Relaxed structures from a DFT study of these cases:
- a 2-atom Co cluster on bare RuO2(110)
- a single Co adatom on bare RuO2(110)
- a 3-atom Co cluster on bare RuO2(110)
- a 4-atom Co cluster on bare RuO2(110)
- a 5-atom Co cluster on bare RuO2(110)
- a 6-atom Co cluster on bare RuO2(110)

They can include metastable forms and reference structures, such as a clean host or a free molecule. Learned potentials proposed many of the starting structures, and made any amorphous part.

A slab (Co2O72Ru36, net moment 3 μB), relaxed in r2SCAN+rVV10 with the first 36 atoms held:
110
Lattice="11.253 0 0 -4.1649 10.4539 0 0 0 27.3" pbc="T T F"
O 0 0 2
O 8.684 1.742 2
O 6.114 3.484 2
O 3.544 5.227 2
O 0.975 6.969 2
O -1.595 8.711 2
O 2.367 0.725 3.229
Ru 4.342 0.871 3.229
Ru 9.968 0.871 3.229
O 6.316 1.017 3.229
O -0.202 2.467 3.229
Ru 1.772 2.613 3.229
Ru 7.399 2.613 3.229
O 3.747 2.759 3.229
O 8.481 4.21 3.229
Ru -0.797 4.356 3.229
Ru 4.829 4.356 3.229
O 1.177 4.502 3.229
O 5.912 5.952 3.229
Ru 2.259 6.098 3.229
Ru 7.886 6.098 3.229
O -1.393 6.244 3.229
O 3.342 7.694 3.229
Ru -0.31 7.84 3.229
Ru 5.316 7.84 3.229
O 7.291 7.986 3.229
O 0.772 9.437 3.229
Ru -2.88 9.582 3.229
Ru 2.747 9.582 3.229
O 4.721 9.728 3.229
O 0 0 4.457
O 8.684 1.742 4.457
O 6.114 3.484 4.457
O 3.544 5.227 4.457
O 0.975 6.969 4.457
O -1.595 8.711 4.457
O 4.342 0.871 5.102
O 1.774 2.613 5.101
O -0.798 4.357 5.101
O 7.886 6.098 5.102
O 5.317 7.838 5.101
O 2.745 9.582 5.101
Ru 5.626 0.001 6.328
Ru 3.058 1.741 6.328
Ru 0.488 3.486 6.325
Ru -2.083 5.227 6.328
Ru 6.602 6.969 6.328
Ru 4.031 8.71 6.325
Ru -0.001 0.001 6.418
O 1.973 0.145 6.387
O 6.711 1.596 6.387
Ru 8.685 1.741 6.418
O -0.594 1.889 6.373
O 4.142 3.337 6.38
Ru 6.113 3.485 6.424
O 8.089 3.629 6.387
O 1.57 5.082 6.38
Ru 3.547 5.225 6.41
O 5.521 5.371 6.38
O -1.002 6.825 6.38
Ru 0.972 6.971 6.41
O 2.949 7.114 6.38
O 7.683 8.566 6.387
Ru -1.594 8.711 6.425
O 0.377 8.859 6.38
O 5.113 10.307 6.373
O 4.342 0.871 7.57
O 1.772 2.613 7.562
O -0.798 4.355 7.562
O 7.886 6.098 7.57
O 5.317 7.841 7.562
O 2.747 9.583 7.562
O 11.241 0.008 8.345
O 8.696 1.734 8.345
O 3.563 5.215 8.328
O 0.956 6.981 8.328
O 6.122 3.478 8.372
O -1.603 8.718 8.372
Ru 4.342 0.871 9.426
Ru 1.775 2.613 9.414
Ru -0.798 4.359 9.414
Ru 7.886 6.098 9.426
Ru 5.317 7.837 9.414
Ru 2.744 9.583 9.414
Ru 2.26 6.098 9.52
O 2.377 0.751 9.625
O 6.307 0.991 9.625
O -0.185 2.494 9.629
O 3.741 2.751 9.607
O 8.503 4.228 9.625
Ru 4.85 4.341 9.634
O 1.174 4.496 9.551
O 5.917 5.959 9.606
O -1.398 6.237 9.606
O 3.345 7.7 9.551
Ru -0.331 7.855 9.634
O 7.269 7.968 9.625
O 0.778 9.444 9.607
O 4.704 9.702 9.628
Ru 9.968 0.871 9.683
Ru 7.42 2.6 9.682
Ru -2.901 9.596 9.682
O 11.235 0.013 10.819
O 8.702 1.729 10.819
O 6.153 3.458 10.772
O -1.634 8.738 10.772
O 3.495 5.263 10.908
O 1.024 6.934 10.908
Co 2.258 6.096 11.976
Co 2.251 6.085 14.144

A slab (Co2O72Ru36, net moment 2.9 μB), relaxed in RPBE with the first 36 atoms held:
110
Lattice="11.253 0 0 -4.1649 10.4539 0 0 0 27.3" pbc="T T F"
O 0 0 2
O 8.684 1.742 2
O 6.114 3.484 2
O 3.544 5.227 2
O 0.975 6.969 2
O -1.595 8.711 2
O 2.367 0.725 3.229
Ru 4.342 0.871 3.229
Ru 9.968 0.871 3.229
O 6.316 1.017 3.229
O -0.202 2.467 3.229
Ru 1.772 2.613 3.229
Ru 7.399 2.613 3.229
O 3.747 2.759 3.229
O 8.481 4.21 3.229
Ru -0.797 4.356 3.229
Ru 4.829 4.356 3.229
O 1.177 4.502 3.229
O 5.912 5.952 3.229
Ru 2.259 6.098 3.229
Ru 7.886 6.098 3.229
O -1.393 6.244 3.229
O 3.342 7.694 3.229
Ru -0.31 7.84 3.229
Ru 5.316 7.84 3.229
O 7.291 7.986 3.229
O 0.772 9.437 3.229
Ru -2.88 9.582 3.229
Ru 2.747 9.582 3.229
O 4.721 9.728 3.229
O 0 0 4.457
O 8.684 1.742 4.457
O 6.114 3.484 4.457
O 3.544 5.227 4.457
O 0.975 6.969 4.457
O -1.595 8.711 4.457
O 4.342 0.871 5.146
O 1.773 2.613 5.145
O -0.798 4.356 5.145
O 7.886 6.098 5.146
O 5.317 7.839 5.145
O 2.746 9.582 5.145
Ru 5.627 0.001 6.39
Ru 3.057 1.741 6.39
O -0.598 1.883 6.44
O 4.143 3.345 6.445
Ru 0.487 3.484 6.388
O 1.573 5.086 6.441
Ru 9.17 5.226 6.391
O 5.514 5.367 6.445
O -0.995 6.829 6.445
Ru 6.602 6.97 6.39
O 2.946 7.11 6.442
Ru 4.032 8.711 6.388
O 0.376 8.851 6.445
O 5.117 10.313 6.44
Ru -0.001 0 6.476
O 1.971 0.138 6.451
O 6.713 1.604 6.451
Ru 8.685 1.741 6.476
Ru 6.112 3.486 6.479
O 8.083 3.624 6.451
Ru 3.544 5.227 6.467
Ru 0.975 6.969 6.467
O 7.689 8.572 6.451
Ru -1.593 8.71 6.479
O 4.342 0.871 7.654
O 1.772 2.613 7.65
O -0.797 4.355 7.65
O 7.886 6.098 7.654
O 5.316 7.841 7.65
O 2.747 9.583 7.65
O 11.247 0.004 8.443
O 8.69 1.738 8.443
O 3.552 5.221 8.44
O 0.967 6.974 8.44
O 6.115 3.484 8.466
O -1.596 8.712 8.466
Ru 1.773 2.615 9.544
Ru -0.796 4.356 9.545
Ru 5.316 7.839 9.545
Ru 2.746 9.581 9.545
Ru 4.342 0.871 9.551
Ru 7.886 6.098 9.551
O 2.38 0.752 9.732
O 6.304 0.989 9.732
O -0.184 2.494 9.736
O 3.735 2.744 9.722
O 8.502 4.231 9.732
O 1.163 4.481 9.693
O 5.921 5.969 9.722
Ru 2.26 6.098 9.72
O -1.402 6.227 9.722
O 3.356 7.715 9.694
O 7.27 7.964 9.732
O 0.784 9.451 9.722
O 4.703 9.702 9.736
Ru 9.969 0.871 9.814
Ru 7.417 2.601 9.797
Ru 4.85 4.341 9.774
Ru -0.332 7.855 9.774
Ru -2.898 9.595 9.797
O 11.241 0.008 10.949
O 8.696 1.734 10.95
O 6.131 3.473 10.892
O -1.612 8.723 10.892
O 3.516 5.246 11.068
O 1.003 6.95 11.068
Co 2.258 6.095 12.098
Co 2.248 6.081 14.221

A slab (Co3O72Ru36, net moment 4.3 μB), relaxed in PBEsol with the first 36 atoms held:
111
Lattice="11.253 0 0 -4.1649 10.4539 0 0 0 27.3" pbc="T T F"
O 0 0 2
O 8.684 1.742 2
O 6.114 3.484 2
O 3.544 5.227 2
O 0.975 6.969 2
O -1.595 8.711 2
O 2.367 0.725 3.229
Ru 4.342 0.871 3.229
Ru 9.968 0.871 3.229
O 6.316 1.017 3.229
O -0.202 2.467 3.229
Ru 1.772 2.613 3.229
Ru 7.399 2.613 3.229
O 3.747 2.759 3.229
O 8.481 4.21 3.229
Ru -0.797 4.356 3.229
Ru 4.829 4.356 3.229
O 1.177 4.502 3.229
O 5.912 5.952 3.229
Ru 2.259 6.098 3.229
Ru 7.886 6.098 3.229
O -1.393 6.244 3.229
O 3.342 7.694 3.229
Ru -0.31 7.84 3.229
Ru 5.316 7.84 3.229
O 7.291 7.986 3.229
O 0.772 9.437 3.229
Ru -2.88 9.582 3.229
Ru 2.747 9.582 3.229
O 4.721 9.728 3.229
O 0 0 4.457
O 8.684 1.742 4.457
O 6.114 3.484 4.457
O 3.544 5.227 4.457
O 0.975 6.969 4.457
O -1.595 8.711 4.457
O 4.344 0.873 5.111
O 1.783 2.61 5.108
O -0.781 4.359 5.108
O 7.893 6.105 5.102
O 5.305 7.856 5.103
O 2.74 9.589 5.11
Ru 5.626 0.004 6.326
Ru 3.062 1.742 6.317
Ru 0.498 3.485 6.315
Ru -2.077 5.232 6.303
Ru 6.605 6.976 6.298
Ru 4.022 8.72 6.311
Ru 0.003 0.006 6.4
O 1.97 0.141 6.366
O 6.714 1.612 6.377
Ru 8.681 1.748 6.397
O -0.602 1.885 6.372
O 4.149 3.348 6.377
Ru 6.117 3.493 6.388
O 8.087 3.628 6.36
O 1.583 5.094 6.396
Ru 3.555 5.227 6.41
O 5.519 5.371 6.355
O -0.99 6.835 6.377
Ru 0.978 6.973 6.408
O 2.946 7.106 6.381
O 7.691 8.579 6.373
Ru -1.593 8.715 6.391
O 0.376 8.852 6.375
O 5.121 10.322 6.379
O 1.782 2.604 7.543
O -0.79 4.339 7.511
O 7.87 6.099 7.507
O 5.308 7.843 7.504
O 4.343 0.866 7.55
O 2.736 9.593 7.552
O 0.011 0.043 8.332
O 8.68 1.728 8.325
O 6.124 3.51 8.31
O 1.015 6.991 8.349
O -1.593 8.756 8.316
O 3.589 5.218 8.356
O -1.368 6.24 9.329
Ru 4.345 0.889 9.415
Ru 1.838 2.596 9.417
Ru -0.75 4.309 9.417
Ru 7.876 6.168 9.44
Ru 5.281 7.873 9.362
Ru 2.734 9.601 9.427
O 8.513 4.225 9.491
O 1.215 4.442 9.525
O 5.921 6.037 9.544
O 7.233 8.015 9.479
O 4.685 9.727 9.549
O 2.403 0.722 9.635
Ru 9.97 0.891 9.607
O 6.289 1.016 9.578
O -0.139 2.489 9.597
Ru 7.371 2.616 9.587
O 3.803 2.752 9.63
Ru 2.285 6.066 9.607
O 3.327 7.731 9.587
Ru -0.309 7.895 9.554
O 0.777 9.472 9.609
Ru -2.89 9.584 9.604
Ru 4.924 4.381 9.652
O 8.683 1.775 10.675
O 3.591 5.23 10.674
O 7.063 10.435 10.679
O 0.862 6.807 10.814
O 6.395 3.77 10.929
O -1.786 8.479 10.861
Co -0.734 5.937 11.186
Co 8.029 4.748 11.317
Co -2.585 6.977 11.618

A slab (Co3O72Ru36, net moment 9.2 μB), relaxed in PBEsol with the first 36 atoms held:
111
Lattice="11.253 0 0 -4.1649 10.4539 0 0 0 27.3" pbc="T T F"
O 0 0 2
O 8.684 1.742 2
O 6.114 3.484 2
O 3.544 5.227 2
O 0.975 6.969 2
O -1.595 8.711 2
O 2.367 0.725 3.229
Ru 4.342 0.871 3.229
Ru 9.968 0.871 3.229
O 6.316 1.017 3.229
O -0.202 2.467 3.229
Ru 1.772 2.613 3.229
Ru 7.399 2.613 3.229
O 3.747 2.759 3.229
O 8.481 4.21 3.229
Ru -0.797 4.356 3.229
Ru 4.829 4.356 3.229
O 1.177 4.502 3.229
O 5.912 5.952 3.229
Ru 2.259 6.098 3.229
Ru 7.886 6.098 3.229
O -1.393 6.244 3.229
O 3.342 7.694 3.229
Ru -0.31 7.84 3.229
Ru 5.316 7.84 3.229
O 7.291 7.986 3.229
O 0.772 9.437 3.229
Ru -2.88 9.582 3.229
Ru 2.747 9.582 3.229
O 4.721 9.728 3.229
O 0 0 4.457
O 8.684 1.742 4.457
O 6.114 3.484 4.457
O 3.544 5.227 4.457
O 0.975 6.969 4.457
O -1.595 8.711 4.457
O 4.347 0.868 5.108
O 1.781 2.608 5.103
O -0.803 4.359 5.107
O 7.88 6.102 5.112
O 5.315 7.841 5.111
O 2.749 9.581 5.11
Ru 3.063 1.738 6.309
Ru 0.486 3.485 6.303
Ru 9.167 5.229 6.316
Ru 6.598 6.971 6.324
Ru 4.032 8.711 6.318
Ru 1.464 10.452 6.321
Ru 11.249 0.002 6.402
O 1.966 0.138 6.372
O 6.718 1.603 6.371
Ru 8.686 1.743 6.396
O -0.601 1.882 6.368
O 4.144 3.35 6.373
Ru 6.113 3.482 6.394
O 8.081 3.623 6.371
O 1.573 5.089 6.367
Ru 3.541 5.229 6.402
O 5.511 5.362 6.379
O -0.996 6.832 6.371
Ru 0.975 6.967 6.396
O 2.943 7.108 6.37
O 7.69 8.577 6.38
Ru -1.593 8.713 6.394
O 0.376 8.847 6.371
O 5.118 10.316 6.37
O 4.352 0.865 7.541
O 1.777 2.611 7.508
O -0.793 4.352 7.522
O 7.876 6.105 7.537
O 5.309 7.845 7.548
O 2.748 9.583 7.542
O 8.696 1.741 8.322
O 6.089 3.476 8.322
O 3.546 5.241 8.334
O 0.98 6.958 8.322
O -1.597 8.737 8.322
O 7.076 10.447 8.334
Ru 4.358 0.86 9.414
Ru 1.808 2.589 9.365
Ru -0.736 4.314 9.44
Ru 7.858 6.117 9.413
Ru 5.289 7.859 9.421
Ru 2.759 9.574 9.405
O -0.14 2.462 9.513
O 3.753 2.723 9.55
O 8.464 4.235 9.5
O 1.204 4.446 9.514
O -1.422 6.25 9.5
O 2.404 0.733 9.55
Ru 9.968 0.894 9.619
O 6.314 0.976 9.568
Ru 7.373 2.581 9.577
Ru 4.832 4.361 9.605
O 5.911 5.997 9.555
Ru 2.238 6.09 9.619
O 3.328 7.712 9.6
Ru -0.289 7.876 9.577
O 7.248 7.97 9.556
O 0.809 9.454 9.569
Ru -2.884 9.578 9.605
O 4.7 9.735 9.599
O 0.005 0.004 10.671
O 6.117 3.498 10.692
O 3.541 5.221 10.671
O -1.606 8.704 10.692
O 8.781 1.891 10.91
O 0.873 6.824 10.91
Co 9.085 3.687 11.271
Co -0.684 5.877 11.271
Co -1.702 4.97 12.934

A slab (Co3O72Ru36, net moment 9 μB), relaxed in PBEsol with the first 36 atoms held:
111
Lattice="11.253 0 0 -4.1649 10.4539 0 0 0 27.3" pbc="T T F"
O 0 0 2
O 8.684 1.742 2
O 6.114 3.484 2
O 3.544 5.227 2
O 0.975 6.969 2
O -1.595 8.711 2
O 2.367 0.725 3.229
Ru 4.342 0.871 3.229
Ru 9.968 0.871 3.229
O 6.316 1.017 3.229
O -0.202 2.467 3.229
Ru 1.772 2.613 3.229
Ru 7.399 2.613 3.229
O 3.747 2.759 3.229
O 8.481 4.21 3.229
Ru -0.797 4.356 3.229
Ru 4.829 4.356 3.229
O 1.177 4.502 3.229
O 5.912 5.952 3.229
Ru 2.259 6.098 3.229
Ru 7.886 6.098 3.229
O -1.393 6.244 3.229
O 3.342 7.694 3.229
Ru -0.31 7.84 3.229
Ru 5.316 7.84 3.229
O 7.291 7.986 3.229
O 0.772 9.437 3.229
Ru -2.88 9.582 3.229
Ru 2.747 9.582 3.229
O 4.721 9.728 3.229
O 0 0 4.457
O 8.684 1.742 4.457
O 6.114 3.484 4.457
O 3.544 5.227 4.457
O 0.975 6.969 4.457
O -1.595 8.711 4.457
O 4.337 0.874 5.108
O 1.77 2.615 5.11
O -0.796 4.355 5.111
O 7.891 6.094 5.112
O 5.322 7.836 5.107
O 2.739 9.587 5.103
Ru 5.621 0.004 6.308
Ru 3.054 1.744 6.32
Ru 0.487 3.485 6.318
Ru -2.079 5.225 6.323
Ru 6.603 6.968 6.317
Ru 4.034 8.71 6.305
O 1.966 0.139 6.371
O 6.718 1.604 6.371
Ru 8.687 1.74 6.402
O -0.599 1.879 6.369
O 4.143 3.349 6.371
Ru 6.112 3.483 6.395
O 8.082 3.619 6.381
O 1.577 5.088 6.369
Ru 3.545 5.229 6.396
O 5.515 5.363 6.369
O -0.992 6.834 6.38
Ru 0.978 6.967 6.402
O 2.946 7.107 6.368
O 7.691 8.573 6.369
Ru -1.594 8.714 6.395
O 0.375 8.846 6.371
O 5.12 10.314 6.369
Ru 7.087 10.453 6.396
O 4.333 0.877 7.539
O 1.772 2.614 7.541
O -0.79 4.351 7.546
O 7.895 6.091 7.536
O 5.313 7.843 7.528
O 2.743 9.585 7.507
O 11.242 -0.001 8.323
O 8.694 1.749 8.333
O 6.116 3.46 8.323
O 3.541 5.237 8.323
O 0.972 6.956 8.333
O -1.571 8.718 8.323
Ru 4.327 0.881 9.412
Ru 1.761 2.621 9.404
Ru -0.769 4.336 9.419
Ru 7.917 6.077 9.41
Ru 2.712 9.606 9.363
O 6.281 1.008 9.549
O 8.525 4.224 9.549
O 5.946 5.943 9.519
O -1.39 6.198 9.548
O 3.314 7.75 9.511
Ru 5.256 7.881 9.451
O 7.312 7.957 9.518
O 0.768 9.473 9.549
O 4.659 9.734 9.51
O 2.371 0.765 9.564
Ru 9.969 0.85 9.618
O -0.18 2.461 9.592
Ru 7.403 2.617 9.605
O 3.711 2.741 9.564
Ru 4.808 4.319 9.578
O 1.191 4.483 9.592
Ru 2.279 6.105 9.618
Ru -0.313 7.835 9.605
Ru -2.854 9.615 9.578
O 8.68 1.739 10.673
O 6.124 3.489 10.693
O 0.976 6.973 10.672
O -1.596 8.7 10.693
O 3.63 5.354 10.912
O 7.002 10.327 10.912
Co 5.166 6.325 11.273
Co 6.669 8.541 11.273
Co 5.898 7.446 12.951

A slab (Co3O72Ru36, net moment 7.7 μB), relaxed in PBEsol with the first 36 atoms held:
111
Lattice="11.253 0 0 -4.1649 10.4539 0 0 0 27.3" pbc="T T F"
O 0 0 2
O 8.684 1.742 2
O 6.114 3.484 2
O 3.544 5.227 2
O 0.975 6.969 2
O -1.595 8.711 2
O 2.367 0.725 3.229
Ru 4.342 0.871 3.229
Ru 9.968 0.871 3.229
O 6.316 1.017 3.229
O -0.202 2.467 3.229
Ru 1.772 2.613 3.229
Ru 7.399 2.613 3.229
O 3.747 2.759 3.229
O 8.481 4.21 3.229
Ru -0.797 4.356 3.229
Ru 4.829 4.356 3.229
O 1.177 4.502 3.229
O 5.912 5.952 3.229
Ru 2.259 6.098 3.229
Ru 7.886 6.098 3.229
O -1.393 6.244 3.229
O 3.342 7.694 3.229
Ru -0.31 7.84 3.229
Ru 5.316 7.84 3.229
O 7.291 7.986 3.229
O 0.772 9.437 3.229
Ru -2.88 9.582 3.229
Ru 2.747 9.582 3.229
O 4.721 9.728 3.229
O 0 0 4.457
O 8.684 1.742 4.457
O 6.114 3.484 4.457
O 3.544 5.227 4.457
O 0.975 6.969 4.457
O -1.595 8.711 4.457
O 4.338 0.873 5.108
O 1.773 2.614 5.109
O -0.794 4.354 5.108
O 7.892 6.096 5.108
O 5.316 7.84 5.11
O 2.741 9.584 5.108
Ru 5.622 0.001 6.311
Ru 3.056 1.743 6.316
Ru 0.489 3.484 6.317
Ru -2.077 5.226 6.311
Ru 6.599 6.972 6.314
Ru 4.034 8.708 6.314
Ru 11.25 -0.001 6.396
O 1.966 0.139 6.372
O 6.716 1.607 6.379
Ru 8.685 1.741 6.398
O -0.6 1.879 6.37
O 4.145 3.347 6.371
Ru 6.112 3.486 6.398
O 8.082 3.62 6.378
O 1.579 5.088 6.372
Ru 3.547 5.228 6.396
O 5.514 5.367 6.374
O -0.992 6.835 6.378
Ru 0.976 6.966 6.398
O 2.945 7.107 6.37
O 7.688 8.574 6.375
Ru -1.597 8.715 6.397
O 0.372 8.846 6.378
O 5.119 10.314 6.37
O 4.335 0.872 7.536
O 1.772 2.613 7.538
O -0.79 4.354 7.536
O 7.895 6.101 7.518
O 5.317 7.839 7.539
O 2.736 9.579 7.518
O 8.681 1.746 8.328
O 6.116 3.482 8.328
O 3.552 5.234 8.323
O 0.955 6.956 8.332
O -1.576 8.725 8.333
O 7.081 10.448 8.324
Ru 4.332 0.893 9.404
Ru 1.773 2.614 9.4
Ru -0.787 4.335 9.404
Ru 7.905 6.058 9.381
Ru 2.728 9.622 9.382
O 6.284 1.014 9.53
O 8.514 4.212 9.529
O 5.957 5.949 9.517
Ru 5.317 7.841 9.483
O 4.676 9.732 9.516
O 2.379 0.765 9.564
Ru 9.968 0.861 9.613
O -0.176 2.469 9.569
Ru 7.399 2.613 9.6
O 3.722 2.759 9.572
Ru 4.83 4.367 9.613
O 1.167 4.463 9.56
Ru 2.24 6.057 9.591
O -1.399 6.2 9.56
O 3.313 7.747 9.574
Ru -0.31 7.841 9.614
O 7.323 7.932 9.572
O 0.78 9.481 9.562
Ru -2.861 9.624 9.591
O 8.68 1.742 10.676
O 6.118 3.486 10.674
O 0.967 6.967 10.69
O -1.585 8.714 10.692
O 3.592 5.243 10.929
O 7.044 10.451 10.931
Co 3.987 6.996 11.244
Co 6.657 8.699 11.232
Co 5.322 7.864 12.647

A slab (Co3O72Ru36, net moment 3.4 μB), relaxed in PBEsol with the first 36 atoms held:
111
Lattice="11.253 0 0 -4.1649 10.4539 0 0 0 27.3" pbc="T T F"
O 0 0 2
O 8.684 1.742 2
O 6.114 3.484 2
O 3.544 5.227 2
O 0.975 6.969 2
O -1.595 8.711 2
O 2.367 0.725 3.229
Ru 4.342 0.871 3.229
Ru 9.968 0.871 3.229
O 6.316 1.017 3.229
O -0.202 2.467 3.229
Ru 1.772 2.613 3.229
Ru 7.399 2.613 3.229
O 3.747 2.759 3.229
O 8.481 4.21 3.229
Ru -0.797 4.356 3.229
Ru 4.829 4.356 3.229
O 1.177 4.502 3.229
O 5.912 5.952 3.229
Ru 2.259 6.098 3.229
Ru 7.886 6.098 3.229
O -1.393 6.244 3.229
O 3.342 7.694 3.229
Ru -0.31 7.84 3.229
Ru 5.316 7.84 3.229
O 7.291 7.986 3.229
O 0.772 9.437 3.229
Ru -2.88 9.582 3.229
Ru 2.747 9.582 3.229
O 4.721 9.728 3.229
O 0 0 4.457
O 8.684 1.742 4.457
O 6.114 3.484 4.457
O 3.544 5.227 4.457
O 0.975 6.969 4.457
O -1.595 8.711 4.457
O 4.343 0.872 5.11
O 1.783 2.61 5.108
O -0.781 4.359 5.107
O 7.893 6.104 5.1
O 5.304 7.856 5.103
O 2.74 9.588 5.109
Ru 5.626 0.004 6.325
Ru 3.061 1.742 6.316
Ru 0.497 3.485 6.314
Ru -2.078 5.231 6.301
Ru 6.605 6.975 6.296
Ru 4.022 8.719 6.31
Ru 0.002 0.005 6.404
O 1.969 0.141 6.364
O 6.713 1.611 6.377
Ru 8.681 1.748 6.4
O -0.603 1.884 6.373
O 4.148 3.348 6.374
Ru 6.116 3.493 6.389
O 8.087 3.627 6.357
O 1.583 5.094 6.4
Ru 3.555 5.226 6.413
O 5.519 5.371 6.355
O -0.99 6.834 6.376
Ru 0.978 6.973 6.413
O 2.946 7.105 6.381
O 7.69 8.579 6.374
Ru -1.594 8.715 6.391
O 0.376 8.852 6.376
O 5.121 10.322 6.378
O 4.343 0.865 7.548
O 1.781 2.604 7.542
O -0.791 4.339 7.509
O 7.87 6.1 7.505
O 5.309 7.843 7.502
O 2.736 9.592 7.55
O 0.01 0.043 8.333
O 8.683 1.728 8.326
O 6.125 3.509 8.306
O -1.594 8.756 8.313
O 3.592 5.217 8.356
O 1.014 6.99 8.353
O -1.367 6.243 9.329
Ru 4.349 0.888 9.412
Ru 1.836 2.599 9.418
Ru -0.751 4.311 9.417
Ru 7.879 6.168 9.435
Ru 5.286 7.872 9.36
Ru 2.735 9.602 9.427
O 8.512 4.225 9.491
O 1.216 4.442 9.522
O 5.922 6.036 9.538
O 7.237 8.014 9.477
O 4.686 9.725 9.545
O 2.406 0.726 9.632
Ru 9.969 0.892 9.607
O 6.291 1.017 9.572
O -0.14 2.49 9.596
Ru 7.367 2.62 9.587
O 3.802 2.75 9.623
Ru 2.289 6.066 9.605
O 3.332 7.731 9.58
Ru -0.312 7.9 9.555
O 0.778 9.472 9.605
Ru -2.883 9.583 9.605
Ru 4.929 4.377 9.654
O 8.677 1.77 10.671
O 3.593 5.226 10.671
O 7.064 10.433 10.672
O 0.863 6.812 10.807
O 6.394 3.772 10.943
O -1.787 8.481 10.871
Co -0.725 5.935 11.188
Co 8.024 4.753 11.318
Co -2.572 6.971 11.63

A slab (Co3O72Ru36, net moment 10.8 μB), relaxed in PBEsol with the first 36 atoms held:
111
Lattice="11.253 0 0 -4.1649 10.4539 0 0 0 27.3" pbc="T T F"
O 0 0 2
O 8.684 1.742 2
O 6.114 3.484 2
O 3.544 5.227 2
O 0.975 6.969 2
O -1.595 8.711 2
O 2.367 0.725 3.229
Ru 4.342 0.871 3.229
Ru 9.968 0.871 3.229
O 6.316 1.017 3.229
O -0.202 2.467 3.229
Ru 1.772 2.613 3.229
Ru 7.399 2.613 3.229
O 3.747 2.759 3.229
O 8.481 4.21 3.229
Ru -0.797 4.356 3.229
Ru 4.829 4.356 3.229
O 1.177 4.502 3.229
O 5.912 5.952 3.229
Ru 2.259 6.098 3.229
Ru 7.886 6.098 3.229
O -1.393 6.244 3.229
O 3.342 7.694 3.229
Ru -0.31 7.84 3.229
Ru 5.316 7.84 3.229
O 7.291 7.986 3.229
O 0.772 9.437 3.229
Ru -2.88 9.582 3.229
Ru 2.747 9.582 3.229
O 4.721 9.728 3.229
O 0 0 4.457
O 8.684 1.742 4.457
O 6.114 3.484 4.457
O 3.544 5.227 4.457
O 0.975 6.969 4.457
O -1.595 8.711 4.457
O 4.347 0.868 5.107
O 1.782 2.607 5.102
O -0.803 4.359 5.106
O 7.879 6.103 5.111
O 5.315 7.841 5.111
O 2.749 9.581 5.109
Ru 3.064 1.738 6.306
Ru 0.486 3.485 6.301
Ru 9.167 5.229 6.313
Ru 6.598 6.972 6.323
Ru 4.032 8.711 6.316
Ru 1.464 10.452 6.318
Ru 11.249 0.003 6.406
O 1.965 0.137 6.374
O 6.717 1.603 6.372
Ru 8.686 1.744 6.396
O -0.601 1.882 6.366
O 4.144 3.351 6.374
Ru 6.114 3.482 6.399
O 8.082 3.624 6.371
O 1.573 5.089 6.367
Ru 3.54 5.23 6.406
O 5.51 5.361 6.381
O -0.996 6.832 6.371
Ru 0.974 6.967 6.396
O 2.943 7.108 6.37
O 7.69 8.578 6.381
Ru -1.592 8.712 6.399
O 0.377 8.848 6.372
O 5.119 10.316 6.37
O 4.351 0.864 7.538
O 1.777 2.61 7.502
O -0.792 4.352 7.52
O 7.876 6.105 7.534
O 5.31 7.845 7.545
O 2.747 9.582 7.538
O 8.694 1.738 8.315
O 6.086 3.474 8.325
O 3.547 5.244 8.336
O 0.982 6.961 8.316
O -1.595 8.742 8.325
O 7.073 10.445 8.336
Ru 4.358 0.86 9.413
Ru 1.806 2.59 9.359
Ru -0.736 4.314 9.442
Ru 7.857 6.117 9.41
Ru 5.287 7.86 9.422
Ru 2.757 9.575 9.402
O 2.403 0.734 9.548
O -0.14 2.463 9.521
O 3.751 2.723 9.548
O 8.463 4.235 9.497
O 1.204 4.445 9.521
O -1.423 6.251 9.497
Ru 9.958 0.899 9.621
O 6.314 0.976 9.565
Ru 7.38 2.576 9.58
Ru 4.831 4.363 9.605
O 5.91 6 9.555
Ru 2.23 6.097 9.621
O 3.327 7.715 9.602
Ru -0.283 7.872 9.581
O 7.245 7.97 9.555
O 0.81 9.454 9.565
Ru -2.886 9.578 9.605
O 4.697 9.735 9.602
O -0.001 0.006 10.66
O 6.114 3.49 10.683
O 3.538 5.226 10.66
O -1.601 8.709 10.683
O 8.781 1.889 10.93
O 0.875 6.825 10.93
Co 9.087 3.684 11.268
Co -0.68 5.876 11.268
Co -1.687 4.959 12.934
